Relaxed structures from a DFT study of an O vacancy near the interface of amorphous Al2O3 on amorphous InGa3Zn2O8

They can include metastable forms and reference structures, such as a clean host or a free molecule. Learned potentials proposed many of the starting structures, and made any amorphous part.

A periodic cell (Al52Ga30In10O157Zn20), relaxed in r2SCAN:
269
Lattice="11 0 0 0 11 0 0 0 25.3497" pbc="T T T"
Ga 8.349 3.86 0.219
O 7.902 9.343 0.182
O 0.256 9.858 0.257
In 2.479 3.866 0.472
Zn 3.556 0.617 0.609
O 5.525 7.091 0.628
Zn 7.696 0.393 0.804
Ga 5.508 5.172 1.006
Ga 3.433 7.3 0.987
Ga 9.57 9.036 0.965
O 8.937 5.429 1.085
O 5.794 3.188 1.215
O 3.649 5.421 1.17
O 1.515 7.69 1.201
In 0.001 6.122 1.323
O 2.964 2.192 1.615
O 8.984 2.76 1.571
O 3.279 10.012 1.606
Zn 10.923 2.748 1.731
O 0.382 0.871 1.756
Zn 1.416 9.751 1.936
O 9.005 10.527 2.11
O 6.302 0.32 2.164
O 0.832 4.346 2.278
O 9.847 7.739 2.32
Ga 6.03 2.055 2.62
Zn 8.257 6.353 2.728
O 6.003 5.499 2.804
O 3.933 7.78 2.756
O 7.209 7.998 2.899
Ga 10.272 0.312 3.231
Zn 8.751 3.609 3.28
Ga 2.829 1.95 3.424
Ga 5.622 7.274 3.368
Ga 3.849 9.771 3.358
In 7.288 9.98 3.484
O 0.37 9.762 3.609
O 0.923 6.625 3.74
O 4.636 2.492 3.841
O 7.294 2.44 3.896
Zn 4.787 4.539 3.929
O 2.844 0.245 4.005
Ga 10.704 7.993 3.961
Ga 1.284 4.724 4.051
O 10.013 1.903 4.217
O 8.731 5.226 4.245
Zn 2.749 7.082 4.288
O 5.405 9.68 4.333
O 1.779 2.888 4.554
O 3.102 5.188 4.645
O 8.76 10.682 4.844
O 2.957 8.84 5.001
Zn 1.639 10.289 5.123
Ga 8.305 1.514 5.182
O 5.224 7.18 5.176
Ga 5.463 2.396 5.566
O 5.904 4.202 5.606
O 10.055 7.951 5.636
O 0.528 4.676 5.785
Zn 10.685 2.896 5.879
O 6.639 1.053 6.009
Ga 4.619 8.811 5.952
In 7.835 4.982 6.167
Zn 4.841 5.806 6.411
O 8.728 2.856 6.465
In 2.441 3.849 6.538
Zn 10.784 6.295 6.619
O 4.014 2.373 6.719
In 9.164 9.565 6.671
O 0.629 10.267 6.707
O 4.543 10.413 6.961
O 7.118 9.133 7.159
O 0.944 2.46 7.425
Ga 6.331 10.779 7.359
O 9.219 5.692 7.475
O 1.378 7.018 7.483
O 6.369 5.948 7.631
Zn 1.557 0.624 7.693
O 3.681 5.048 7.743
O 4.257 8.012 7.747
Ga 0.907 8.721 7.794
O 8.853 0.254 8.044
Ga 4.438 1.891 8.439
O 10.15 8.836 8.448
In 8.039 2.232 8.46
O 6.134 1.154 8.648
Zn 2.96 6.689 8.659
In 6.232 7.791 8.729
Ga 3.886 9.749 8.652
O 3.144 0.693 8.884
Ga 5.498 4.794 8.954
O 2.084 9.412 8.986
Ga 0.386 2.728 9.21
O 7.161 3.984 9.214
Zn 8.805 5.138 9.252
O 9.665 3.222 9.507
O 5.516 9.676 9.603
O 0.257 0.871 9.727
O 4.534 3.254 9.666
Ga 9.59 10.936 9.748
O 1.665 3.942 9.787
O 4.913 6.292 9.92
Ga 9.543 7.878 9.88
O 7.827 7.25 9.959
Zn 1.894 0.004 10.332
O 10.18 6.236 10.327
Zn 6.303 0.232 10.531
O 8.205 0.994 10.559
O 2.338 6.922 10.704
Ga 3.115 3.332 10.81
O 9.802 9.461 10.946
In 0.862 5.421 11.122
O 3.009 9.868 11.38
O 2.465 1.773 11.563
In 9.11 2.63 11.593
Zn 7.741 6.308 11.713
Ga 4.304 6.441 11.667
O 10.999 3.543 11.937
Ga 2.206 8.363 11.921
O 5.33 1.063 12.03
O 3.507 4.697 12.021
O 8.228 4.499 12.191
O 5.984 6.934 12.391
Zn 3.655 0.266 12.525
O 10.276 1.18 12.845
Ga 1.066 1.604 12.8
Ga 9.817 9.078 12.755
O 3.46 7.515 13.033
O 8.451 7.839 12.965
O 0.623 8.341 12.989
O 0.686 5.635 13.27
Ga 6.188 1.902 13.368
O 1.932 0.114 13.55
Ga 6.682 8.268 13.488
Al 0.034 4.07 13.626
O 8.023 2.168 13.66
O 5.976 3.706 13.746
Zn 4.112 4.237 13.737
O 6.562 10.056 13.79
Al 7.833 4.112 13.861
O 1.247 2.889 14.104
Al 0.741 7.051 14.238
O 9.7 10.07 14.308
Ga 9.44 1.007 14.552
O 9.58 4.072 14.63
O 7.52 5.633 14.824
Al 3.735 7.537 14.818
O 5.548 1.391 15.09
O 4.22 5.758 15.067
O 5.784 7.662 15.116
O 10.336 7.301 15.248
O 3.328 9.315 15.161
Al 1.981 10.509 15.169
O 2.087 6.823 15.318
Al 6.498 10.882 15.309
O 3.311 3.478 15.498
Al 5.904 5.848 15.641
Al 8.796 6.527 15.741
Al 9.938 9.023 15.711
O 8.12 0.381 15.913
Al 1.477 2.55 15.851
Al 2.597 5.17 15.92
O 10.567 1.928 15.971
O 2.312 0.992 16.067
Al 4.871 2.775 16.072
O 8.331 8.274 16.132
O 0.602 9.706 16.097
O 0.904 4.305 16.231
Al 9.908 3.624 16.413
O 5.879 4.192 16.501
O 5.756 9.865 16.534
Al 6.622 8.273 16.745
Al 4.087 9.405 16.773
O 8.186 2.909 16.988
O 9.075 5.237 16.966
O 4.155 7.712 17.128
O 6.778 6.441 17.191
Al 7.403 4.466 17.372
Al 8.125 1.232 17.471
O 4.47 2.001 17.565
O 2.733 5.361 17.674
O 2.916 10.245 17.683
Al 1.139 9.636 17.815
Al 2.862 1.095 17.881
O 1.65 2.537 17.88
Al 1.248 4.4 18.219
Al 2.983 7.021 18.228
O 6.693 0.638 18.327
O 10.405 3.513 18.262
O 1.545 8.028 18.391
O 10.372 9.15 18.446
O 6.923 8.598 18.487
O 9.471 0.842 18.583
Al 0.021 1.862 18.56
O 0.212 5.802 18.635
O 0.979 0.212 18.691
Al 9.56 5.111 18.994
Al 7.343 6.89 18.955
Al 5.326 1.65 19.099
O 7.602 4.853 19.095
Al 10.862 7.482 19.098
O 9.088 6.912 19.208
Al 6.49 10.107 19.386
Al 9.565 10.301 19.509
O 3.647 1.043 19.587
O 4.782 9.459 19.752
O 3.532 6.832 19.887
O 6.098 2.98 20.07
O 1.929 4.295 20.062
O 6.027 6.512 20.103
O 8.054 10.046 20.327
Al 1.02 0.286 20.436
O 0.494 1.938 20.378
Al 6.232 4.763 20.505
O 5.885 0.547 20.605
O 9.873 4.67 20.706
Al 4.919 7.884 20.69
Al 3.04 5.458 20.838
O 0.342 7.446 20.837
Al 4.13 10.783 20.78
O 10.604 10.419 20.993
Al 1.433 3.09 21.242
Al 6.661 1.933 21.45
O 4.438 4.527 21.362
O 2.282 10.745 21.429
Al 0.134 5.689 21.613
O 6.209 8.606 21.727
O 8.341 2.334 21.932
Al 1.78 7.872 21.866
O 3.518 8.331 21.92
O 7.246 4.885 22.024
Al 7.618 9.51 21.966
O 1.922 6.094 22.074
O 2.754 2.343 22.214
Al 8.918 4.2 22.161
O 0.528 3.945 22.435
O 4.361 0.009 22.577
Al 4.187 3.349 22.669
O 9.092 8.848 22.721
Al 10.495 9.919 22.707
O 5.724 2.493 22.836
O 9.837 5.923 22.823
O 7.304 0.029 22.947
Al 2.773 0.658 22.9
O 0.879 8.851 23.104
O 5.019 6.435 23.218
Al 8.581 1.375 23.439
Al 6.553 5.74 23.44
Al 4.308 7.981 23.485
O 10.137 0.423 23.704
Al 9.255 7.31 23.661
Al 5.657 10.806 23.725
O 9.314 3.632 23.912
Al 0.072 3.889 24.108
O 7.582 7.028 24.103
O 5.472 9.137 24.266
O 4.057 3.467 24.411
O 2.091 0.418 24.45
O 2.93 7.972 24.598
O 7.61 1.884 24.845
Al 5.758 2.64 24.781
O 6.636 4.515 24.777
Al 1.12 8.358 24.873
O 5.189 0.919 24.978
O 0.925 5.111 25.013
O 10.348 7.648 24.995
O 0.55 2.497 25.073
Al 0.481 0.682 25.218
Al 6.658 8.158 25.167

A periodic cell (Al52Ga30In10O157Zn20, charge +2), relaxed in HSE06:
269
Lattice="11 0 0 0 11 0 0 0 25.3497" pbc="T T T"
Ga 8.329 3.874 0.148
O 7.952 9.161 0.245
O 0.303 9.809 0.301
In 2.493 3.875 0.421
Zn 3.44 0.658 0.602
O 5.576 7.054 0.656
Ga 9.611 9.03 0.921
Zn 8.126 0.893 1.034
Ga 5.511 5.161 1.019
Ga 3.45 7.264 0.991
O 5.732 3.197 1.238
O 8.936 5.34 1.176
O 3.65 5.402 1.194
O 1.536 7.641 1.2
In 10.975 6.124 1.252
O 8.979 2.715 1.521
O 2.938 2.253 1.651
Zn 10.967 2.804 1.671
O 3.274 10.082 1.675
O 0.393 0.933 1.755
Zn 1.445 9.624 1.913
O 6.495 0.43 2.099
O 9.082 10.522 2.142
O 0.72 4.428 2.343
O 9.893 7.727 2.329
Ga 6.006 2.075 2.634
O 3.957 7.803 2.74
O 5.994 5.498 2.827
Zn 8.303 6.385 2.759
O 7.25 7.978 3.032
Ga 10.372 0.322 3.203
Zn 8.697 3.646 3.207
Ga 5.63 7.277 3.347
Ga 2.814 1.981 3.443
Ga 3.856 9.833 3.393
In 7.311 9.99 3.364
O 0.412 9.77 3.619
O 4.638 2.503 3.87
O 7.3 2.462 3.904
Zn 4.776 4.548 3.929
O 0.971 6.688 3.881
Ga 10.719 8.019 3.966
O 2.864 0.305 4.079
Ga 1.271 4.79 4.076
O 10.028 1.818 4.266
O 8.729 5.2 4.263
Zn 2.817 7.11 4.289
O 5.442 9.75 4.304
O 1.77 2.937 4.564
O 3.113 5.195 4.677
O 8.632 10.656 4.898
O 3.001 8.884 4.994
Zn 1.656 10.289 5.132
Ga 8.3 1.503 5.169
O 5.194 7.217 5.161
Ga 5.457 2.428 5.582
O 5.906 4.226 5.628
O 10.045 7.997 5.638
O 0.534 4.685 5.819
Zn 10.697 2.903 5.857
Ga 4.659 8.857 5.93
O 6.648 1.143 6.091
In 7.824 4.953 6.154
Zn 4.828 5.85 6.411
O 8.749 2.843 6.464
In 2.44 3.866 6.521
Zn 10.765 6.319 6.606
O 4.021 2.419 6.743
In 9.098 9.555 6.659
O 0.639 10.297 6.709
O 4.553 10.437 6.959
O 7.087 9.159 7.205
O 0.956 2.482 7.444
O 9.18 5.705 7.435
Ga 6.325 10.813 7.373
O 1.321 7.062 7.521
O 6.334 5.981 7.645
Zn 1.53 0.637 7.732
O 3.643 5.078 7.726
O 4.245 8.043 7.746
Ga 0.87 8.765 7.801
O 8.828 0.256 8.05
In 8.034 2.226 8.438
O 10.106 8.875 8.44
Ga 4.436 1.911 8.451
Ga 3.876 9.768 8.633
O 6.123 1.167 8.681
Zn 2.924 6.716 8.651
In 6.186 7.805 8.75
O 3.147 0.714 8.88
Ga 5.467 4.819 8.939
O 2.071 9.462 8.964
O 7.131 3.975 9.114
Ga 0.367 2.744 9.213
Zn 8.776 5.14 9.209
O 9.641 3.214 9.499
O 5.488 9.693 9.611
O 0.251 0.876 9.697
O 4.496 3.288 9.654
Ga 9.584 10.948 9.74
O 1.627 3.954 9.815
O 4.884 6.295 9.936
O 7.792 7.262 9.948
Ga 9.497 7.896 9.86
Zn 1.912 0.036 10.343
O 10.142 6.253 10.283
Zn 6.288 0.248 10.547
O 8.217 1.006 10.558
O 2.275 6.913 10.702
Ga 3.09 3.353 10.818
O 9.764 9.471 10.93
In 0.796 5.44 11.116
O 2.97 9.855 11.393
O 2.442 1.784 11.553
In 9.105 2.63 11.609
Zn 7.725 6.319 11.725
Ga 4.308 6.418 11.694
O 10.964 3.568 11.93
Ga 2.198 8.337 11.93
O 3.524 4.682 12.036
O 5.328 1.056 12.057
O 8.192 4.487 12.175
O 5.973 6.936 12.402
Zn 3.66 0.231 12.536
Ga 9.795 9.081 12.745
Ga 1.08 1.611 12.832
O 10.289 1.211 12.858
O 8.426 7.854 12.943
O 3.444 7.485 13.039
O 0.597 8.341 12.966
O 0.644 5.648 13.239
Ga 6.176 1.898 13.401
Ga 6.665 8.263 13.511
O 1.946 0.129 13.556
O 8.015 2.164 13.634
Al 0.019 4.077 13.622
O 5.968 3.699 13.755
Zn 4.105 4.235 13.77
O 6.525 10.046 13.812
Al 7.821 4.107 13.857
O 1.25 2.918 14.107
Al 0.713 7.053 14.219
O 9.659 10.084 14.284
Ga 9.428 1.026 14.557
O 9.566 4.078 14.617
O 7.515 5.609 14.849
Al 3.705 7.509 14.848
O 5.531 1.389 15.11
O 4.198 5.739 15.093
O 5.789 7.636 15.128
O 3.313 9.305 15.134
O 10.308 7.314 15.218
Al 1.973 10.502 15.167
O 2.052 6.785 15.294
Al 6.476 10.872 15.33
O 3.285 3.471 15.53
Al 5.889 5.828 15.652
Al 8.788 6.529 15.746
Al 9.91 9.032 15.684
O 8.095 0.409 15.906
Al 1.458 2.54 15.864
Al 2.54 5.146 15.933
O 10.559 1.946 15.96
O 0.568 9.716 16.048
O 2.3 0.976 16.067
Al 4.847 2.768 16.109
O 8.319 8.273 16.124
O 0.852 4.307 16.24
Al 9.94 3.663 16.406
O 5.875 4.176 16.522
O 5.739 9.839 16.548
Al 6.624 8.255 16.748
Al 4.065 9.384 16.748
O 8.22 2.948 16.984
O 9.134 5.276 16.988
O 4.088 7.676 17.043
O 6.796 6.417 17.194
Al 7.425 4.495 17.351
Al 8.091 1.27 17.457
O 4.439 1.969 17.582
O 2.625 5.356 17.692
O 2.864 10.179 17.662
Al 1.077 9.608 17.764
Al 2.828 1.045 17.883
O 1.625 2.51 17.852
Al 2.923 7.025 18.165
O 1.404 7.912 18.182
O 6.685 0.626 18.334
O 10.451 3.572 18.299
Al 1.252 4.334 18.333
O 10.303 9.168 18.391
O 9.455 0.902 18.543
O 6.908 8.553 18.497
Al 0.018 1.86 18.551
O 0.956 0.186 18.657
Al 7.345 6.856 18.968
Al 5.299 1.603 19.108
O 7.608 4.832 19.091
Al 9.513 5.041 19.13
Al 10.845 7.524 19.111
O 9.115 6.871 19.24
O 0.278 5.731 19.305
Al 6.466 10.068 19.4
Al 9.52 10.366 19.437
O 3.616 0.982 19.581
O 4.753 9.423 19.728
O 3.531 6.836 19.797
O 2.094 4.08 20.004
O 6.101 2.92 20.088
O 6.019 6.445 20.092
O 8.042 10.069 20.301
Al 1.006 0.244 20.41
O 0.521 1.906 20.351
Al 6.209 4.703 20.511
O 5.839 0.491 20.612
Al 3.078 5.391 20.678
Al 4.954 7.85 20.654
O 0.506 8.105 20.698
O 9.71 4.412 20.795
Al 4.102 10.725 20.789
O 10.516 10.502 20.931
Al 1.545 2.962 21.232
O 4.438 4.506 21.347
Al 0.134 5.407 21.425
O 2.253 10.683 21.421
Al 6.599 1.849 21.48
O 6.264 8.569 21.633
O 1.833 6.063 21.734
Al 1.918 7.806 21.801
O 3.615 8.226 21.918
Al 10.679 9.071 21.936
O 8.276 2.172 22.036
O 7.205 4.783 22.034
Al 7.629 9.506 21.952
O 2.812 2.245 22.229
Al 8.756 3.913 22.161
O 0.635 3.882 22.384
O 10.146 6.265 22.544
O 9.11 8.782 22.609
O 4.328 10.889 22.601
Al 4.186 3.326 22.665
O 5.685 2.445 22.843
Al 2.749 0.564 22.921
O 7.232 10.944 23.007
O 0.973 8.673 23.07
O 5.036 6.375 23.26
Al 6.565 5.686 23.44
Al 4.351 7.922 23.514
Al 8.438 1.206 23.563
Al 9.312 7.28 23.616
Al 5.602 10.745 23.799
O 9.352 3.921 23.873
O 7.649 6.937 24.046
Al 0.129 3.931 24.057
O 9.871 0.674 24.311
O 5.525 9.056 24.262
O 4.053 3.494 24.396
O 2.017 0.419 24.456
O 2.974 7.956 24.624
O 7.511 2.044 24.831
Al 5.704 2.618 24.804
O 6.618 4.528 24.814
Al 1.128 8.321 24.847
O 5.09 0.915 24.976
O 0.968 5.153 24.98
O 10.369 7.596 24.993
O 0.643 2.593 25.087
Al 6.723 8.065 25.144
Al 0.389 0.695 25.228

A periodic cell (Al52Ga30In10O157Zn20, charge +2), relaxed in HSE06:
269
Lattice="11 0 0 0 11 0 0 0 25.3497" pbc="T T T"
Ga 8.323 3.878 0.162
O 7.942 9.18 0.232
O 0.342 9.862 0.251
In 2.41 3.874 0.487
O 5.557 7.064 0.699
Zn 3.365 0.639 0.773
Ga 9.624 9.07 0.892
Zn 8.108 0.851 0.981
Ga 5.478 5.16 1.023
Ga 3.402 7.265 1.027
O 5.637 3.151 1.212
O 3.624 5.395 1.166
O 8.943 5.357 1.161
O 1.504 7.674 1.2
In 10.972 6.159 1.269
O 8.901 2.712 1.528
O 2.93 2.27 1.721
Zn 10.887 2.818 1.71
O 3.28 10.016 1.705
O 0.367 0.956 1.764
Zn 1.417 9.611 1.903
O 6.429 0.411 2.038
O 9.064 10.529 2.13
O 0.722 4.427 2.345
O 9.872 7.757 2.321
Ga 5.969 2.055 2.623
Zn 8.303 6.399 2.75
O 5.969 5.464 2.826
O 3.925 7.761 2.778
O 7.22 7.974 3.01
Ga 10.349 0.327 3.206
Zn 8.636 3.636 3.229
In 7.283 9.992 3.338
Ga 5.613 7.25 3.352
Ga 3.836 9.801 3.437
Ga 2.797 1.986 3.509
O 0.398 9.778 3.616
O 7.261 2.423 3.897
O 4.625 2.493 3.892
O 0.945 6.693 3.872
Zn 4.755 4.538 3.954
Ga 10.697 8.032 3.963
O 2.844 0.29 4.082
Ga 1.245 4.792 4.09
O 9.997 1.834 4.256
O 8.693 5.204 4.255
Zn 2.786 7.104 4.339
O 5.438 9.745 4.313
O 1.732 2.933 4.606
O 3.085 5.186 4.685
O 8.618 10.653 4.873
O 2.996 8.88 5.025
Zn 1.636 10.283 5.144
Ga 8.281 1.494 5.176
O 5.195 7.206 5.174
Ga 5.455 2.424 5.599
O 5.899 4.226 5.636
O 10.008 7.998 5.626
O 0.504 4.696 5.825
Zn 10.684 2.901 5.864
Ga 4.673 8.85 5.955
O 6.64 1.136 6.107
In 7.809 4.962 6.165
Zn 4.812 5.852 6.437
O 8.733 2.844 6.463
In 2.414 3.878 6.55
Zn 10.742 6.334 6.606
In 9.073 9.558 6.654
O 0.597 10.308 6.701
O 4.012 2.438 6.75
O 4.543 10.443 6.961
O 7.061 9.156 7.191
O 9.164 5.713 7.442
Ga 6.31 10.814 7.405
O 0.944 2.483 7.45
O 1.311 7.083 7.483
O 3.609 5.102 7.737
O 6.319 5.984 7.665
Zn 1.504 0.626 7.756
O 4.234 8.048 7.767
Ga 0.847 8.775 7.793
O 8.811 0.252 8.052
In 8.032 2.228 8.449
O 10.086 8.873 8.435
Ga 4.427 1.929 8.458
Ga 3.861 9.786 8.636
O 6.116 1.19 8.69
Zn 2.884 6.728 8.669
In 6.173 7.816 8.767
O 3.144 0.729 8.884
O 2.046 9.502 8.935
Ga 5.476 4.832 8.971
O 7.136 3.981 9.129
Ga 0.369 2.752 9.222
Zn 8.776 5.133 9.217
O 9.642 3.215 9.504
O 5.493 9.724 9.588
O 0.251 0.88 9.69
O 4.493 3.311 9.655
Ga 9.585 10.949 9.741
O 1.622 3.973 9.813
Ga 9.486 7.912 9.871
O 4.886 6.305 9.967
O 7.776 7.306 9.966
O 10.093 6.254 10.303
Zn 1.915 0.055 10.358
Zn 6.291 0.263 10.556
O 8.22 1.01 10.554
O 2.181 6.94 10.642
Ga 3.088 3.383 10.821
O 9.789 9.482 10.935
In 0.768 5.452 11.116
O 2.987 9.849 11.365
O 2.447 1.803 11.535
In 9.119 2.62 11.622
Zn 7.803 6.326 11.735
Ga 4.41 6.398 11.749
O 10.98 3.567 11.936
Ga 2.218 8.321 11.899
O 3.554 4.694 12.046
O 5.338 1.052 12.07
O 8.225 4.482 12.175
O 6.052 6.932 12.426
Zn 3.672 0.223 12.525
O 10.307 1.198 12.842
Ga 1.09 1.639 12.822
Ga 9.844 9.101 12.759
O 8.487 7.859 12.947
O 3.482 7.482 13.004
O 0.636 8.356 12.972
O 0.632 5.667 13.236
Ga 6.194 1.893 13.414
O 1.962 0.149 13.524
Ga 6.733 8.273 13.529
O 8.036 2.154 13.639
Al 0.03 4.091 13.63
O 5.996 3.698 13.725
Zn 4.127 4.198 13.777
O 6.582 10.061 13.81
Al 7.838 4.106 13.855
O 1.277 2.942 14.099
Al 0.734 7.067 14.226
O 9.685 10.083 14.306
Ga 9.454 1.017 14.559
O 9.578 4.088 14.621
O 7.528 5.61 14.84
Al 3.741 7.517 14.834
O 5.559 1.395 15.131
O 4.231 5.738 15.061
O 5.814 7.645 15.112
O 3.349 9.329 15.081
Al 1.998 10.515 15.131
O 10.345 7.313 15.249
O 2.089 6.785 15.271
Al 6.521 10.884 15.332
O 3.317 3.465 15.528
Al 5.909 5.83 15.647
Al 8.816 6.514 15.733
Al 9.937 9.034 15.724
O 8.13 0.4 15.932
O 10.57 1.949 15.909
Al 1.456 2.542 15.859
Al 2.588 5.147 15.917
O 2.305 0.987 16.046
O 0.619 9.711 16.007
O 8.33 8.257 16.09
Al 4.853 2.751 16.15
O 0.883 4.308 16.243
Al 9.928 3.63 16.414
O 5.881 4.171 16.525
O 5.77 9.85 16.532
Al 6.648 8.266 16.728
Al 4.094 9.412 16.698
O 8.216 2.933 16.969
O 9.121 5.251 16.978
O 4.097 7.699 16.974
O 6.792 6.425 17.189
Al 7.43 4.479 17.359
Al 8.112 1.269 17.482
O 4.419 1.949 17.624
O 2.908 10.2 17.628
O 2.701 5.366 17.666
Al 1.118 9.636 17.721
Al 2.798 1.044 17.877
O 1.634 2.525 17.854
Al 2.932 7.059 18.107
Al 1.248 4.373 18.249
O 1.441 7.977 18.191
O 6.686 0.658 18.35
O 10.434 3.517 18.302
O 10.299 9.182 18.283
O 6.971 8.594 18.462
O 0.968 0.208 18.589
O 9.477 0.916 18.573
Al 0.061 1.86 18.634
O 0.258 5.771 18.89
Al 7.367 6.891 18.928
Al 10.826 7.515 19
O 7.628 4.818 19.095
Al 9.566 5.073 19.062
Al 5.253 1.595 19.161
O 9.105 6.885 19.198
Al 6.517 10.107 19.376
Al 9.576 10.359 19.415
O 3.512 0.958 19.636
O 4.86 9.422 19.715
O 3.513 6.948 19.752
O 2.01 4.174 20.005
O 6.045 6.485 20.042
O 6.047 2.964 20.082
O 8.087 10.09 20.298
Al 1.189 0.108 20.35
O 0.677 1.798 20.422
Al 6.231 4.751 20.457
O 5.815 0.531 20.631
Al 3.02 5.503 20.613
Al 5.021 7.867 20.641
O 0.282 7.88 20.705
Al 4.006 10.617 20.747
O 9.831 4.561 20.78
O 2.298 9.882 20.847
O 10.62 10.449 20.874
O 4.439 4.671 21.248
Al 1.573 3.009 21.25
Al 6.564 1.924 21.471
Al 2.03 8.097 21.544
Al 0.173 5.555 21.6
O 1.839 6.24 21.694
O 6.328 8.537 21.674
Al 10.674 9.025 21.895
Al 7.668 9.517 21.933
O 8.252 2.247 22.02
O 7.227 4.84 22.01
O 3.768 8.091 21.955
Al 8.82 4.021 22.137
O 2.93 2.411 22.212
O 0.678 3.947 22.43
O 4.153 10.921 22.526
Al 4.217 3.625 22.644
O 9.119 8.759 22.617
O 5.648 2.596 22.828
O 10.026 6.067 22.789
O 1.005 8.691 22.992
O 7.199 10.953 22.982
O 4.964 6.136 23.433
Al 3.348 1.199 23.495
Al 8.411 1.261 23.545
Al 6.589 5.657 23.463
Al 4.323 7.743 23.565
Al 5.526 10.62 23.622
Al 9.263 7.302 23.678
O 9.315 3.81 23.891
Al 0.086 3.997 24.078
O 7.599 6.946 24.09
O 5.474 8.989 24.237
O 9.818 0.723 24.362
O 3.919 3.345 24.383
O 2.081 0.639 24.535
O 4.828 0.917 24.698
O 2.958 7.919 24.651
O 7.404 1.975 24.827
Al 5.676 2.623 24.776
O 6.613 4.495 24.842
Al 1.138 8.344 24.778
O 0.948 5.207 25
O 10.364 7.663 24.997
O 0.585 2.668 25.139
Al 0.393 0.759 25.218
Al 6.693 8.084 25.183
